Relaxed structures from a DFT study of BN adsorbed on Si-terminated TaSi2(10-12)

They can include metastable forms and reference structures, such as a clean host or a free molecule. Learned potentials proposed many of the starting structures, and made any amorphous part.

A slab (BNSi60Ta27), relaxed in rev-vdW-DF2 with the first 45 atoms held:
89
Lattice="14.3049 0 0 -4.6427 10.6756 0 0 0 22.5" pbc="T T F"
Si 10.787 1.638 6
Si 6.519 2.264 6.038
Si -0.298 5.197 6
Si 9.74 5.822 6.038
Si 2.923 8.755 6
Si -1.344 9.381 6.038
Si 13.721 0.529 6.488
Si 2.636 4.087 6.488
Si 5.857 7.646 6.488
Ta 8.317 0.564 6.88
Si 4.068 1.101 6.86
Ta 11.538 4.123 6.88
Si 7.289 4.66 6.86
Ta 0.454 7.681 6.88
Si 10.509 8.218 6.86
Ta 0.257 3.004 7.31
Ta 3.478 6.563 7.31
Ta 6.698 10.121 7.31
Ta 1.67 0.107 7.74
Ta 4.891 3.665 7.74
Ta 8.112 7.224 7.74
Si 9.069 3.049 7.759
Si -2.015 6.607 7.759
Si 1.205 10.166 7.759
Si 12.182 1.921 8.132
Si 1.098 5.48 8.132
Si 4.319 9.038 8.132
Si 6.761 2.045 8.581
Si 2.493 2.671 8.62
Si 9.981 5.604 8.581
Si 5.714 6.229 8.62
Si -1.103 9.162 8.581
Si 8.935 9.788 8.62
Si 9.695 0.936 9.069
Si -1.389 4.494 9.069
Si 1.831 8.053 9.069
Si 0.042 1.508 9.442
Si 3.263 5.067 9.442
Si 6.483 8.625 9.442
Ta 4.291 0.971 9.461
Ta 7.512 4.53 9.461
Ta 10.733 8.088 9.461
Ta 10.536 3.411 9.891
Ta -0.548 6.97 9.891
Ta 2.672 10.528 9.891
Ta 11.944 0.509 10.311
Si 5.063 3.446 10.31
Ta 0.867 4.063 10.322
Si 8.268 7.002 10.303
Ta 4.086 7.628 10.302
Si -2.83 10.569 10.331
Si 8.17 2.327 10.698
Si 11.392 5.882 10.69
Si 0.333 9.424 10.688
Si 2.758 2.482 11.139
Si 12.772 3.107 11.217
Si 5.942 6.015 11.24
Si 1.682 6.639 11.176
Si 9.169 9.572 11.22
Si 4.921 10.203 11.175
Si 5.637 1.34 11.73
Si 8.86 4.914 11.716
Si -2.218 8.498 11.723
Ta 0.298 1.427 12.039
Ta 3.531 5.005 12.003
Ta 6.725 8.524 12.035
Si 10.391 1.917 12.174
Si -0.736 5.49 12.223
Si 2.539 9.063 12.191
Ta 3.271 0.277 12.445
Ta 6.546 3.783 12.401
Ta 9.764 7.335 12.364
Ta 7.898 0.911 12.842
Ta 11.117 4.473 12.84
Ta 0.049 8.045 12.85
Si 4.344 7.428 12.937
Si 12.309 0.171 12.98
Si 1.222 4.17 12.967
Si 4.181 2.746 13.205
Si 7.362 6.225 13.238
Si -3.803 9.729 13.305
B 2.107 1.78 13.613
Si 12.493 2.458 13.612
Si 8.859 3.295 13.61
Si 1.962 6.513 13.613
Si -2.222 6.886 13.635
Si 4.903 9.792 13.581
Si 0.993 10.418 13.631
N 1.043 2.641 13.806

A slab (BNSi60Ta27), relaxed in rev-vdW-DF2 with the first 45 atoms held:
89
Lattice="14.3049 0 0 -4.6427 10.6756 0 0 0 22.5" pbc="T T F"
Si 10.787 1.638 6
Si 6.519 2.264 6.038
Si -0.298 5.197 6
Si 9.74 5.822 6.038
Si 2.923 8.755 6
Si -1.344 9.381 6.038
Si 13.721 0.529 6.488
Si 2.636 4.087 6.488
Si 5.857 7.646 6.488
Ta 8.317 0.564 6.88
Si 4.068 1.101 6.86
Ta 11.538 4.123 6.88
Si 7.289 4.66 6.86
Ta 0.454 7.681 6.88
Si 10.509 8.218 6.86
Ta 0.257 3.004 7.31
Ta 3.478 6.563 7.31
Ta 6.698 10.121 7.31
Ta 1.67 0.107 7.74
Ta 4.891 3.665 7.74
Ta 8.112 7.224 7.74
Si 9.069 3.049 7.759
Si -2.015 6.607 7.759
Si 1.205 10.166 7.759
Si 12.182 1.921 8.132
Si 1.098 5.48 8.132
Si 4.319 9.038 8.132
Si 6.761 2.045 8.581
Si 2.493 2.671 8.62
Si 9.981 5.604 8.581
Si 5.714 6.229 8.62
Si -1.103 9.162 8.581
Si 8.935 9.788 8.62
Si 9.695 0.936 9.069
Si -1.389 4.494 9.069
Si 1.831 8.053 9.069
Si 0.042 1.508 9.442
Si 3.263 5.067 9.442
Si 6.483 8.625 9.442
Ta 4.291 0.971 9.461
Ta 7.512 4.53 9.461
Ta 10.733 8.088 9.461
Ta 10.536 3.411 9.891
Ta -0.548 6.97 9.891
Ta 2.672 10.528 9.891
Ta 11.946 0.514 10.299
Si 5.043 3.441 10.309
Ta 0.864 4.073 10.296
Si 8.27 7.001 10.328
Ta 4.08 7.641 10.3
Si -2.82 10.555 10.314
Si 8.183 2.313 10.71
Si 11.393 5.889 10.707
Si 0.309 9.447 10.698
Si 12.777 3.056 11.154
Si 5.917 6.024 11.228
Si 1.693 6.637 11.16
Si 4.914 10.197 11.186
Si 2.698 2.455 11.257
Si 9.133 9.573 11.262
Si 8.867 4.873 11.623
Si 5.65 1.365 11.719
Si -2.229 8.462 11.724
Ta 0.285 1.403 12.027
Ta 3.507 4.967 12.021
Ta 6.727 8.512 12.023
Si 10.38 1.943 12.242
Si -0.69 5.482 12.199
Si 2.532 9.041 12.213
Ta 3.318 0.225 12.391
Ta 6.517 3.817 12.392
Ta 9.732 7.316 12.492
Ta 7.911 0.892 12.846
Ta 0.054 8.03 12.832
Si 12.2 0.26 12.939
Si 1.12 3.852 12.93
Ta 11.126 4.482 12.861
Si 4.34 7.375 12.945
Si 4.146 2.664 13.237
Si -3.702 9.801 13.233
Si 7.359 6.247 13.285
Si 12.851 2.7 13.573
Si 1.722 6.244 13.568
Si 4.879 9.729 13.592
Si 0.997 10.438 13.63
Si 8.722 3.292 13.668
Si -2.173 6.904 13.659
B 9.501 5.767 14.116
N 9.705 4.473 14.544

A slab (BNSi60Ta27), relaxed in rev-vdW-DF2 with the first 45 atoms held:
89
Lattice="14.3049 0 0 -4.6427 10.6756 0 0 0 22.5" pbc="T T F"
Si 10.787 1.638 6
Si 6.519 2.264 6.038
Si -0.298 5.197 6
Si 9.74 5.822 6.038
Si 2.923 8.755 6
Si -1.344 9.381 6.038
Si 13.721 0.529 6.488
Si 2.636 4.087 6.488
Si 5.857 7.646 6.488
Ta 8.317 0.564 6.88
Si 4.068 1.101 6.86
Ta 11.538 4.123 6.88
Si 7.289 4.66 6.86
Ta 0.454 7.681 6.88
Si 10.509 8.218 6.86
Ta 0.257 3.004 7.31
Ta 3.478 6.563 7.31
Ta 6.698 10.121 7.31
Ta 1.67 0.107 7.74
Ta 4.891 3.665 7.74
Ta 8.112 7.224 7.74
Si 9.069 3.049 7.759
Si -2.015 6.607 7.759
Si 1.205 10.166 7.759
Si 12.182 1.921 8.132
Si 1.098 5.48 8.132
Si 4.319 9.038 8.132
Si 6.761 2.045 8.581
Si 2.493 2.671 8.62
Si 9.981 5.604 8.581
Si 5.714 6.229 8.62
Si -1.103 9.162 8.581
Si 8.935 9.788 8.62
Si 9.695 0.936 9.069
Si -1.389 4.494 9.069
Si 1.831 8.053 9.069
Si 0.042 1.508 9.442
Si 3.263 5.067 9.442
Si 6.483 8.625 9.442
Ta 4.291 0.971 9.461
Ta 7.512 4.53 9.461
Ta 10.733 8.088 9.461
Ta 10.536 3.411 9.891
Ta -0.548 6.97 9.891
Ta 2.672 10.528 9.891
Ta 11.946 0.502 10.348
Si 5.043 3.442 10.323
Ta 0.862 4.066 10.301
Si 8.273 6.992 10.313
Ta 4.085 7.633 10.323
Si -2.791 10.572 10.318
Si 8.178 2.332 10.701
Si 11.418 5.87 10.681
Si 0.315 9.447 10.708
Si 9.221 9.608 11.145
Si 12.763 3.071 11.198
Si 5.952 6.012 11.175
Si 1.698 6.642 11.172
Si 4.905 10.209 11.176
Si 2.712 2.466 11.265
Si 5.635 1.37 11.724
Si 8.865 4.915 11.722
Si -2.225 8.49 11.753
Ta 0.291 1.413 12.007
Ta 3.504 4.97 12.029
Ta 6.74 8.524 11.994
Si 10.371 1.926 12.174
Si -0.677 5.476 12.204
Si 2.535 9.052 12.193
Ta 3.323 0.241 12.413
Ta 6.549 3.808 12.408
Ta 9.777 7.346 12.361
Ta 7.909 0.914 12.829
Ta 11.135 4.455 12.832
Ta 0.046 8.032 12.848
Si 1.122 3.825 12.94
Si 4.462 7.333 13.006
Si 12.314 0.161 13.058
Si 4.136 2.671 13.266
Si -3.882 9.815 13.297
Si 6.782 6.25 13.508
Si 12.693 2.535 13.611
Si 8.879 3.288 13.624
Si 1.707 6.221 13.569
Si -2.202 6.827 13.616
Si 4.86 9.75 13.585
Si 1.007 10.428 13.618
N 7.99 7.594 13.665
B 8.514 8.917 13.651
